Relaxed crystal structures

BiCu3O6 (Cmmm), relaxed in r2SCAN:
{"group": "Cmmm", "cell": {"a": 6.851, "b": 9.856, "c": 3.314}, "sites": [["Bi", "2a", 0, 0, 0], ["Cu", "2b", 0.5, 0, 0], ["Cu", "4f", 0.25, 0.25, 0.5], ["O", "4j", 0, 0.161, 0.5], ["O", "8p", 0.193, 0.3728, 0]]}

Mn (Im-3m), relaxed in r2SCAN:
{"group": "Im-3m", "cell": {"a": 3.102}, "sites": [["Mn", "2a", 0, 0, 0]]}
